Relaxed surfaces of SrTh2Zr6N9 (C2/m)

Miller indices refer to the conventional cell with roughly a = 17.4 Å, b = 3.4 Å, c = 10.2 Å, beta = 124.8°. A slab's termination, or an adsorbate's site, needn't be the most stable one. Unless it was free, the lattice is the bulk crystal's, which may come from another functional.

A (100) slab with N3SrZr2 beyond the crystal's formula (N21Sr3Th4Zr14), relaxed in r2SCAN:
42
Lattice="3.319 0 0 0 10.2777 0 0 0 30.2227" pbc="T T F"
Sr 1.66 5.548 7.686
N 0 3.402 7.93
N 0 0.294 8.039
Zr 1.66 1.939 8.068
N 0 7.523 8.099
Zr 1.66 8.966 8.215
N 1.66 1.906 10.163
Th 0 3.871 10.325
N 1.66 8.963 10.331
Zr 0 0.35 10.38
N 1.66 5.752 10.376
Zr 0 7.269 10.401
N 0 0.228 12.618
Th 1.66 2.196 12.73
N 0 7.315 12.737
Zr 1.66 8.95 12.681
Zr 1.66 5.663 12.76
N 0 4.119 12.923
Zr 0 7.315 15.048
N 1.66 8.806 14.979
Sr 0 0.544 15.111
N 1.66 5.683 15.111
N 1.66 2.56 15.243
Zr 0 4.052 15.175
N 0 7.247 17.3
Zr 1.66 2.416 17.541
N 0 4.052 17.486
Zr 1.66 5.703 17.463
Th 1.66 9.171 17.492
N 0 0.861 17.605
Zr 0 0.738 19.843
Zr 0 4.098 19.821
N 1.66 5.614 19.847
N 1.66 2.404 19.891
Th 0 7.496 19.897
N 1.66 9.46 20.06
Zr 1.66 2.4 22.008
N 0 3.844 22.124
N 0 0.794 22.184
Zr 1.66 9.427 22.155
N 0 7.964 22.292
Sr 1.66 5.819 22.536

A (100) slab with Sr2 beyond the crystal's formula (N36Sr6Th8Zr24), relaxed in r2SCAN:
74
Lattice="3.319 0 0 0 20.5555 0 0 0 30.2227" pbc="T T F"
Sr 1.66 5.301 7.406
Sr 1.66 16.046 7.627
N 0 3.41 7.86
N 0 0.314 8.056
Zr 1.66 1.925 8.078
N 0 17.841 8.134
Zr 1.66 19.311 8.255
N 1.66 1.941 10.172
N 1.66 12.034 10.209
Th 0 3.943 10.285
Th 0 13.952 10.255
Zr 0 0.384 10.393
N 1.66 5.797 10.42
N 1.66 8.92 10.444
Zr 0 10.53 10.445
N 1.66 15.993 10.371
Zr 0 17.5 10.384
N 1.66 19.246 10.361
Zr 0 7.34 10.523
N 0 0.231 12.627
N 0 10.514 12.562
Th 1.66 2.21 12.72
N 0 7.325 12.725
Th 1.66 12.487 12.739
Zr 1.66 15.902 12.699
N 0 17.566 12.723
Zr 1.66 19.229 12.674
Zr 1.66 5.667 12.789
Zr 1.66 8.944 12.762
N 0 4.125 12.896
N 0 14.414 12.886
N 1.66 19.051 14.946
N 1.66 8.83 15.038
Zr 0 17.589 15.043
Sr 0 0.52 15.123
N 1.66 5.683 15.111
Zr 0 7.32 15.054
Sr 0 10.846 15.099
N 1.66 15.961 15.111
N 1.66 2.536 15.185
Zr 0 4.046 15.168
Zr 0 14.332 15.18
N 1.66 12.87 15.277
N 0 7.241 17.327
N 0 17.508 17.337
Zr 1.66 5.699 17.434
Zr 1.66 2.422 17.461
N 0 4.041 17.498
Th 1.66 9.156 17.502
Zr 1.66 12.693 17.549
N 0 14.356 17.5
Zr 1.66 16.02 17.524
Th 1.66 19.435 17.483
N 0 11.135 17.596
N 0 0.853 17.661
Zr 0 4.027 19.7
Zr 0 0.837 19.778
N 1.66 2.446 19.779
N 1.66 5.569 19.802
Zr 0 10.983 19.83
Zr 0 14.422 19.839
Th 0 7.424 19.938
N 1.66 12.676 19.862
N 1.66 15.929 19.852
Th 0 17.969 19.968
N 1.66 19.888 20.014
N 1.66 9.426 20.051
Zr 1.66 12.611 21.968
Zr 1.66 9.441 22.145
N 0 14.08 22.088
N 0 11.053 22.167
N 0 7.956 22.362
Sr 1.66 15.876 22.596
Sr 1.66 6.065 22.816

A (100) slab with N4Sr2Zr4 beyond the crystal's formula (N40Sr6Th8Zr28), relaxed in r2SCAN:
82
Lattice="6.638 0 0 0 10.2777 0 0 0 30.2227" pbc="T T F"
Sr 1.684 5.456 7.604
Sr 4.954 5.456 7.604
N 0 3.41 7.932
N 3.319 3.413 7.92
N 0 0.28 8.025
N 3.319 0.265 8.028
Zr 1.644 1.913 8.075
Zr 4.994 1.913 8.075
N 3.319 7.51 8.12
Zr 1.725 9.018 8.184
Zr 4.913 9.018 8.184
N 1.658 1.898 10.166
N 4.98 1.898 10.166
Th 0 3.886 10.316
Th 3.319 3.873 10.318
N 1.671 8.954 10.342
N 4.967 8.954 10.342
Zr 0 0.309 10.365
Zr 3.319 0.312 10.375
N 1.654 5.758 10.378
N 4.984 5.758 10.378
Zr 3.319 7.254 10.365
Zr 0 7.264 10.496
N 0 0.24 12.613
N 3.319 0.247 12.618
Th 1.654 2.2 12.723
Th 4.984 2.2 12.723
N 0 7.322 12.749
N 3.319 7.313 12.731
Zr 1.661 8.957 12.671
Zr 4.977 8.957 12.671
Zr 1.666 5.652 12.763
Zr 4.972 5.652 12.763
N 0 4.122 12.92
N 3.319 4.105 12.93
Zr 0 7.317 15.044
N 1.659 8.807 14.983
N 4.979 8.807 14.983
Sr 0 0.545 15.11
Sr 3.319 0.543 15.113
N 1.66 5.683 15.111
N 4.979 5.683 15.111
Zr 3.319 7.322 15.059
N 1.66 2.559 15.24
N 4.978 2.559 15.24
Zr 0 4.044 15.164
Zr 3.319 4.049 15.179
N 3.319 7.244 17.303
N 0 7.261 17.293
N 3.319 4.045 17.474
N 0 4.053 17.492
Zr 1.653 5.714 17.46
Zr 4.985 5.714 17.46
Th 1.665 9.167 17.5
Th 4.973 9.167 17.5
N 0 0.841 17.604
N 3.319 0.848 17.61
Zr 1.658 2.409 17.552
Zr 4.98 2.409 17.552
Zr 3.319 4.103 19.727
Zr 0 0.776 19.848
N 1.665 5.608 19.844
N 4.973 5.608 19.844
Zr 3.319 0.78 19.858
N 1.648 2.413 19.881
N 4.99 2.413 19.881
Zr 0 4.113 19.858
Th 0 7.494 19.905
Th 3.319 7.48 19.907
N 1.661 9.469 20.057
N 4.977 9.469 20.057
Zr 1.594 2.348 22.039
Zr 5.044 2.348 22.039
N 0 3.857 22.103
Zr 1.675 9.453 22.148
Zr 4.963 9.453 22.148
N 0 0.824 22.195
N 3.319 0.809 22.198
N 0 7.953 22.303
N 3.319 7.957 22.291
Sr 1.635 5.911 22.619
Sr 5.003 5.911 22.619
